Relaxed structures from a DFT study of Cu on W's site at the 1/2⟨111⟩ edge dislocation in W (Im-3m)

They can include metastable forms and reference structures, such as a clean host or a free molecule. Learned potentials proposed many of the starting structures, and made any amorphous part.

The defect in the dipole's cell (CuW608), relaxed in PBEsol with the first 428 atoms held:
609
Lattice="39.8148 0 0 0.4843 31.2347 -2.5757 0 0 7.7272" pbc="T T T"
W 19.298 15.622 -1.289
W 0.711 15.689 -1.291
W 3.355 15.82 -1.294
W 16.659 15.759 -1.286
W 6.01 15.929 -1.294
W 14.012 15.882 -1.284
W 8.679 15.984 -1.291
W 11.351 15.967 -1.287
W 3.272 20.339 -1.292
W 16.762 20.297 -1.286
W 5.967 20.417 -1.292
W 11.377 20.444 -1.288
W 14.076 20.389 -1.286
W 8.672 20.455 -1.29
W 3.152 24.807 -1.289
W 16.925 24.777 -1.291
W 5.909 24.88 -1.291
W 8.663 24.918 -1.29
W 11.415 24.911 -1.289
W 14.168 24.861 -1.289
W 19.92 29.047 -1.291
W 40.011 29.091 -1.287
W 3.028 29.21 -1.289
W 17.08 29.177 -1.29
W 5.849 29.31 -1.29
W 14.257 29.289 -1.29
W 8.653 29.368 -1.291
W 11.45 29.361 -1.29
W 5.374 9.097 -0.057
W 7.901 9.272 -0.063
W 0.574 0.068 -0.001
W 17.627 0.074 -0.002
W 3.426 0.197 -0.001
W 14.772 0.211 -0.003
W 6.273 0.311 -0.003
W 11.928 0.324 0
W 9.102 0.365 -0.002
W 26.237 4.12 -0.001
W 29.012 4.095 0
W 31.789 4.123 0.001
W 23.455 4.192 0
W 34.573 4.195 0
W 20.657 4.295 0.002
W 37.372 4.295 -0.003
W 0.37 4.408 -0.006
W 17.84 4.415 0.005
W 3.21 4.536 -0.01
W 14.991 4.553 0.006
W 6.105 4.687 -0.01
W 12.079 4.715 -0.001
W 9.093 4.819 0
W 23.569 8.638 -0.002
W 26.292 8.576 -0.002
W 29.019 8.553 -0.001
W 31.748 8.574 0.001
W 34.474 8.634 0.002
W 20.855 8.729 0.001
W 37.193 8.722 -0.002
W 18.154 8.838 0.008
W 39.901 8.827 -0.008
W 2.76 8.949 -0.023
W 15.489 8.968 0.026
W 10.375 9.293 0.041
W 37.052 13.234 0.002
W 21.007 13.252 -0.003
W 18.364 13.384 -0.001
W 39.701 13.363 0
W 2.523 13.502 -0.004
W 15.731 13.528 0.002
W 5.157 13.643 -0.005
W 7.801 13.742 -0.004
W 13.098 13.666 0.002
W 10.452 13.753 0
W 18.472 17.949 0.001
W 2.43 18.047 -0.005
W 5.097 18.148 -0.005
W 15.82 18.071 0.002
W 7.779 18.21 -0.003
W 10.468 18.217 0
W 13.151 18.166 0.002
W 18.644 22.481 -0.005
W 2.308 22.552 -0.002
W 5.031 22.632 -0.004
W 15.933 22.578 -0.001
W 7.758 22.681 -0.003
W 10.486 22.687 -0.001
W 13.212 22.651 0
W 18.875 26.91 -0.005
W 2.158 26.983 0
W 16.072 27.02 -0.002
W 4.952 27.076 -0.002
W 7.733 27.134 -0.003
W 10.508 27.145 -0.002
W 13.285 27.104 -0.001
W 21.919 31.124 0
W 36.119 31.087 -0.002
W 38.972 31.217 -0.001
W 12.895 9.13 0.063
W 7.845 6.914 1.249
W 25.276 1.925 1.288
W 28.078 1.872 1.288
W 30.875 1.887 1.288
W 22.458 2.027 1.288
W 33.685 1.962 1.288
W 36.509 2.071 1.286
W 19.623 2.152 1.289
W 39.346 2.193 1.285
W 2.385 2.325 1.284
W 16.77 2.29 1.288
W 13.895 2.44 1.286
W 5.261 2.468 1.286
W 8.141 2.579 1.282
W 11.014 2.568 1.288
W 28.098 6.325 1.287
W 30.85 6.332 1.288
W 22.591 6.436 1.289
W 25.346 6.362 1.287
W 33.605 6.383 1.288
W 19.829 6.534 1.292
W 36.365 6.465 1.286
W 17.058 6.646 1.3
W 39.13 6.564 1.281
W 2.091 6.674 1.271
W 4.908 6.789 1.259
W 14.248 6.765 1.31
W 11.331 6.902 1.325
W 25.418 10.831 1.284
W 28.12 10.79 1.286
W 30.826 10.796 1.288
W 33.528 10.847 1.29
W 22.728 10.913 1.284
W 36.219 10.936 1.29
W 20.054 11.022 1.287
W 38.894 11.047 1.287
W 17.401 11.149 1.293
W 1.731 11.175 1.279
W 4.355 11.326 1.27
W 14.775 11.3 1.302
W 6.958 11.479 1.267
W 9.565 11.543 1.288
W 12.173 11.461 1.306
W 20.178 15.576 1.285
W 1.592 15.734 1.284
W 17.539 15.714 1.289
W 14.896 15.844 1.292
W 4.239 15.86 1.281
W 12.24 15.945 1.29
W 6.899 15.955 1.283
W 9.57 15.986 1.287
W 1.483 20.271 1.284
W 17.653 20.261 1.288
W 4.169 20.369 1.283
W 6.868 20.435 1.285
W 12.278 20.431 1.289
W 14.973 20.361 1.29
W 9.574 20.457 1.287
W 1.309 24.746 1.289
W 17.845 24.745 1.283
W 4.072 24.835 1.286
W 15.086 24.836 1.286
W 6.828 24.898 1.285
W 9.58 24.921 1.286
W 12.332 24.899 1.287
W 20.871 29.001 1.285
W 1.141 29.131 1.288
W 18.025 29.135 1.285
W 3.97 29.246 1.286
W 6.786 29.336 1.285
W 12.383 29.343 1.285
W 15.196 29.255 1.286
W 9.586 29.374 1.285
W 3.644 8.994 2.544
W 6.228 9.16 2.504
W 8.746 9.3 2.54
W 18.579 0.028 2.575
W 1.525 0.112 2.575
W 4.377 0.238 2.574
W 15.724 0.166 2.573
W 7.218 0.338 2.571
W 12.874 0.291 2.574
W 10.042 0.362 2.574
W 27.163 4.106 2.575
W 29.937 4.099 2.576
W 32.716 4.143 2.576
W 24.384 4.164 2.575
W 35.505 4.226 2.575
W 21.591 4.258 2.577
W 38.308 4.331 2.572
W 1.313 4.449 2.568
W 18.781 4.373 2.579
W 15.946 4.505 2.583
W 4.167 4.583 2.566
W 7.089 4.737 2.574
W 13.058 4.661 2.581
W 10.076 4.81 2.566
W 24.476 8.614 2.573
W 27.2 8.563 2.574
W 29.928 8.555 2.576
W 32.656 8.59 2.577
W 21.758 8.696 2.575
W 35.381 8.661 2.577
W 19.052 8.8 2.581
W 38.098 8.755 2.572
W 0.982 8.865 2.564
W 16.375 8.921 2.593
W 13.754 9.07 2.625
W 11.222 9.255 2.642
W 21.891 13.211 2.572
W 19.244 13.339 2.574
W 37.936 13.276 2.577
W 0.766 13.408 2.574
W 16.608 13.479 2.577
W 3.401 13.55 2.571
W 13.976 13.623 2.578
W 6.037 13.683 2.571
W 11.336 13.732 2.577
W 8.685 13.758 2.573
W 19.353 17.905 2.576
W 0.66 17.966 2.572
W 16.705 18.033 2.577
W 3.317 18.084 2.57
W 14.043 18.138 2.578
W 5.99 18.174 2.571
W 8.675 18.219 2.573
W 11.364 18.205 2.576
W 16.838 22.548 2.574
W 3.215 22.581 2.572
W 14.12 22.63 2.576
W 5.939 22.653 2.572
W 8.667 22.688 2.573
W 11.395 22.68 2.575
W 19.814 26.871 2.57
W 40.102 26.911 2.577
W 3.09 27.016 2.574
W 17.005 26.986 2.572
W 5.88 27.1 2.573
W 8.658 27.144 2.573
W 11.433 27.137 2.574
W 14.212 27.08 2.574
W 22.871 31.078 2.576
W 37.07 31.13 2.574
W 20.015 31.216 2.575
W 3.022 6.712 3.841
W 5.87 6.835 3.829
W 5.223 11.382 3.842
W 7.826 11.514 3.846
W 26.212 1.9 3.864
W 29.01 1.869 3.864
W 31.81 1.906 3.864
W 23.399 1.989 3.863
W 34.625 1.996 3.863
W 20.57 2.109 3.864
W 37.454 2.111 3.861
W 0.48 2.236 3.86
W 17.724 2.243 3.864
W 3.342 2.372 3.86
W 14.856 2.39 3.862
W 6.223 2.512 3.862
W 11.973 2.532 3.86
W 9.099 2.584 3.859
W 26.263 6.345 3.862
W 29.015 6.322 3.863
W 31.768 6.345 3.864
W 23.51 6.408 3.863
W 34.524 6.407 3.863
W 20.75 6.499 3.866
W 37.286 6.497 3.86
W 0.238 6.599 3.854
W 17.984 6.607 3.872
W 15.193 6.724 3.884
W 8.96 6.919 3.85
W 12.319 6.864 3.899
W 26.318 10.813 3.861
W 29.022 10.786 3.862
W 31.728 10.808 3.864
W 23.624 10.882 3.859
W 34.427 10.874 3.866
W 20.943 10.983 3.861
W 37.113 10.971 3.865
W 18.283 11.105 3.866
W 39.78 11.088 3.86
W 2.609 11.222 3.852
W 15.648 11.246 3.874
W 13.041 11.413 3.883
W 10.437 11.53 3.874
W 39.646 15.643 3.862
W 18.419 15.668 3.863
W 2.473 15.778 3.858
W 15.778 15.802 3.867
W 5.124 15.897 3.857
W 13.127 15.916 3.867
W 7.788 15.974 3.86
W 10.46 15.981 3.864
W 18.542 20.222 3.863
W 2.377 20.306 3.859
W 15.868 20.331 3.865
W 5.068 20.395 3.859
W 7.77 20.447 3.861
W 13.178 20.412 3.865
W 10.476 20.453 3.863
W 18.767 24.71 3.857
W 2.231 24.778 3.863
W 16.005 24.808 3.861
W 4.99 24.859 3.861
W 7.746 24.911 3.861
W 10.498 24.919 3.862
W 13.25 24.882 3.862
W 39.063 29.049 3.864
W 18.971 29.092 3.86
W 2.086 29.171 3.863
W 16.137 29.217 3.861
W 4.91 29.28 3.861
W 13.319 29.319 3.861
W 7.72 29.356 3.861
W 10.518 29.371 3.861
W 16.676 0.12 5.149
W 5.325 0.277 5.149
W 13.822 0.253 5.149
W 8.161 0.356 5.148
W 36.438 4.259 5.149
W 39.246 4.369 5.146
W 2.259 4.491 5.142
W 5.133 4.634 5.141
W 11.078 4.768 5.137
W 25.384 8.593 5.149
W 39.001 8.79 5.146
W 1.873 8.905 5.135
W 4.513 9.043 5.108
W 7.064 9.223 5.073
W 22.777 13.173 5.147
W 20.125 13.295 5.148
W 1.645 13.455 5.149
W 4.278 13.598 5.146
W 6.918 13.717 5.147
W 1.544 18.008 5.147
W 4.206 18.118 5.146
W 6.884 18.195 5.147
W 17.742 22.515 5.148
W 4.122 22.608 5.147
W 6.848 22.669 5.148
W 17.939 26.949 5.147
W 6.806 27.119 5.148
W 9.583 27.148 5.149
W 15.141 27.052 5.149
W 39.438 0.025 5.15
W 2.475 0.155 5.151
W 10.984 0.347 5.151
W 25.311 4.14 5.151
W 28.088 4.098 5.151
W 30.863 4.108 5.152
W 22.524 4.224 5.152
W 33.644 4.167 5.151
W 19.72 4.334 5.154
W 16.896 4.459 5.158
W 14.028 4.606 5.156
W 8.095 4.783 5.159
W 28.11 8.556 5.15
W 30.838 8.562 5.152
W 33.565 8.611 5.153
W 22.663 8.666 5.15
W 36.287 8.69 5.151
W 19.952 8.763 5.154
W 17.263 8.878 5.163
W 14.616 9.017 5.187
W 12.057 9.2 5.225
W 9.556 9.3 5.156
W 38.819 13.319 5.152
W 17.486 13.431 5.151
W 14.854 13.577 5.154
W 12.218 13.703 5.154
W 9.568 13.762 5.15
W 17.589 17.992 5.153
W 14.932 18.106 5.154
W 9.572 18.221 5.15
W 12.259 18.189 5.153
W 1.403 22.52 5.151
W 15.027 22.606 5.151
W 9.577 22.69 5.15
W 12.304 22.668 5.151
W 1.223 26.947 5.152
W 4.022 27.047 5.15
W 12.358 27.123 5.15
W 23.822 31.034 5.152
W 20.968 31.17 5.151
W 38.021 31.173 5.15
W 27.145 1.883 6.44
W 29.943 1.875 6.44
W 32.746 1.932 6.439
W 24.338 1.955 6.439
W 35.567 2.032 6.438
W 21.515 2.067 6.44
W 18.675 2.197 6.44
W 38.399 2.151 6.436
W 1.431 2.28 6.436
W 15.814 2.339 6.439
W 4.301 2.42 6.437
W 12.933 2.49 6.436
W 7.182 2.55 6.436
W 10.057 2.582 6.439
W 27.181 6.332 6.438
W 29.933 6.325 6.439
W 24.428 6.383 6.439
W 32.686 6.362 6.44
W 35.444 6.435 6.438
W 21.671 6.467 6.441
W 38.208 6.53 6.435
W 1.163 6.636 6.426
W 18.907 6.569 6.446
W 3.961 6.749 6.413
W 6.849 6.882 6.393
W 27.219 10.799 6.437
W 29.924 10.788 6.439
W 32.629 10.825 6.441
W 21.835 10.947 6.436
W 24.52 10.855 6.435
W 35.324 10.903 6.442
W 38.005 11.008 6.439
W 0.849 11.131 6.433
W 19.167 11.063 6.44
W 16.523 11.196 6.447
W 3.483 11.273 6.424
W 6.089 11.435 6.417
W 8.694 11.537 6.429
W 16.128 6.685 6.456
W 13.293 6.811 6.466
W 10.273 6.922 6.451
W 13.906 11.357 6.457
W 11.304 11.501 6.455
W 29.914 19.699 -1.285
W 27.312 19.764 -1.311
W 32.517 19.801 -1.266
W 24.712 19.905 -1.31
W 35.118 19.964 -1.273
W 22.088 20.055 -1.299
W 37.748 20.111 -1.283
W 0.592 20.234 -1.29
W 19.435 20.183 -1.29
W 28.261 24.307 -1.323
W 31.7 24.33 -1.251
W 25.292 24.442 -1.32
W 34.613 24.487 -1.261
W 22.467 24.559 -1.308
W 37.424 24.606 -1.275
W 0.386 24.713 -1.285
W 19.689 24.672 -1.297
W 28.534 28.651 -1.291
W 31.395 28.671 -1.282
W 25.657 28.761 -1.287
W 34.276 28.807 -1.288
W 22.776 28.908 -1.29
W 37.155 28.959 -1.287
W 26.586 22.067 -0.083
W 29.024 13.025 -0.002
W 31.712 13.047 0.001
W 23.665 13.142 -0.005
W 26.338 13.059 -0.004
W 34.39 13.123 0.004
W 29.03 17.489 -0.002
W 31.683 17.52 0.003
W 26.39 17.558 -0.005
W 34.32 17.643 0.006
W 23.753 17.68 -0.006
W 21.117 17.818 -0.002
W 36.953 17.786 0.003
W 39.593 17.923 -0.002
W 29.09 21.944 -0.016
W 24.007 22.238 -0.033
W 34.087 22.191 0.047
W 36.723 22.336 0.018
W 21.346 22.368 -0.014
W 39.409 22.453 0.004
W 30.463 26.41 0.005
W 27.498 26.478 0.004
W 24.555 26.649 -0.011
W 33.433 26.588 0.007
W 36.323 26.747 0.008
W 21.696 26.785 -0.009
W 39.16 26.873 0.003
W 27.612 30.896 -0.002
W 30.433 30.878 0.001
W 24.771 30.994 0
W 33.263 30.956 0.002
W 31.549 21.997 0.12
W 26.257 24.402 1.243
W 25.472 15.337 1.281
W 28.136 15.266 1.284
W 30.807 15.27 1.289
W 33.473 15.344 1.291
W 22.821 15.449 1.283
W 36.124 15.464 1.29
W 38.766 15.598 1.288
W 28.194 19.737 1.286
W 30.784 19.728 1.298
W 25.583 19.856 1.266
W 33.38 19.855 1.314
W 22.967 20.011 1.274
W 35.989 20.019 1.3
W 20.322 20.141 1.283
W 38.632 20.154 1.291
W 29.398 24.234 1.309
W 32.702 24.383 1.332
W 23.401 24.521 1.265
W 35.56 24.528 1.31
W 20.613 24.636 1.277
W 38.353 24.643 1.297
W 29.488 28.644 1.287
W 26.616 28.718 1.287
W 32.354 28.708 1.292
W 23.733 28.86 1.286
W 35.239 28.861 1.288
W 38.109 29.004 1.289
W 27.474 22.044 2.47
W 24.899 22.192 2.529
W 27.232 13.042 2.572
W 29.92 13.025 2.575
W 24.554 13.11 2.571
W 32.605 13.069 2.578
W 35.279 13.157 2.579
W 27.266 17.519 2.57
W 29.916 17.484 2.576
W 24.63 17.636 2.568
W 32.564 17.554 2.581
W 35.198 17.689 2.581
W 21.996 17.773 2.572
W 37.831 17.833 2.576
Cu 29.914 21.875 2.61
W 34.943 22.245 2.609
W 22.244 22.327 2.556
W 19.552 22.443 2.568
W 37.609 22.377 2.587
W 0.496 22.487 2.578
W 28.486 26.431 2.582
W 31.456 26.46 2.577
W 25.522 26.598 2.565
W 34.402 26.646 2.583
W 22.644 26.742 2.566
W 37.273 26.791 2.582
W 28.553 30.88 2.575
W 31.373 30.896 2.579
W 25.72 30.955 2.575
W 34.212 30.995 2.577
W 32.348 22.095 2.673
W 26.447 19.808 3.832
W 23.842 19.961 3.845
W 27.212 24.351 3.815
W 24.337 24.483 3.835
W 21.537 24.598 3.848
W 26.359 15.308 3.858
W 29.027 15.26 3.862
W 31.698 15.286 3.867
W 23.704 15.409 3.858
W 34.359 15.38 3.869
W 21.06 15.534 3.86
W 37.005 15.507 3.866
W 29.042 19.709 3.855
W 31.632 19.772 3.864
W 34.244 19.911 3.881
W 21.205 20.099 3.855
W 36.866 20.067 3.871
W 39.517 20.195 3.864
W 30.628 24.232 3.86
W 33.665 24.446 3.899
W 36.493 24.567 3.88
W 39.277 24.679 3.869
W 27.577 28.676 3.861
W 30.442 28.65 3.869
W 24.694 28.811 3.863
W 33.316 28.758 3.866
W 36.199 28.911 3.864
W 21.821 28.956 3.861
W 28.267 21.963 5.036
W 28.127 13.03 5.149
W 25.445 13.081 5.146
W 28.148 17.497 5.148
W 25.509 17.595 5.144
W 22.874 17.727 5.145
W 25.742 22.136 5.088
W 23.127 22.283 5.123
W 20.45 22.405 5.142
W 29.477 26.399 5.149
W 26.497 26.544 5.148
W 23.596 26.697 5.14
W 20.753 26.829 5.144
W 30.815 13.034 5.152
W 33.498 13.093 5.155
W 36.166 13.195 5.155
W 30.801 17.501 5.153
W 33.438 17.601 5.154
W 36.075 17.737 5.155
W 20.237 17.863 5.151
W 38.711 17.879 5.15
W 30.721 21.947 5.212
W 33.229 22.129 5.216
W 35.834 22.292 5.174
W 38.509 22.417 5.159
W 32.44 26.516 5.153
W 35.368 26.699 5.16
W 38.218 26.833 5.156
W 26.667 30.922 5.15
W 29.492 30.872 5.152
W 32.316 30.922 5.155
W 35.162 31.038 5.152
W 27.245 15.282 6.435
W 29.918 15.26 6.439
W 32.587 15.311 6.443
W 24.586 15.37 6.433
W 35.242 15.42 6.443
W 21.94 15.49 6.435
W 37.886 15.552 6.44
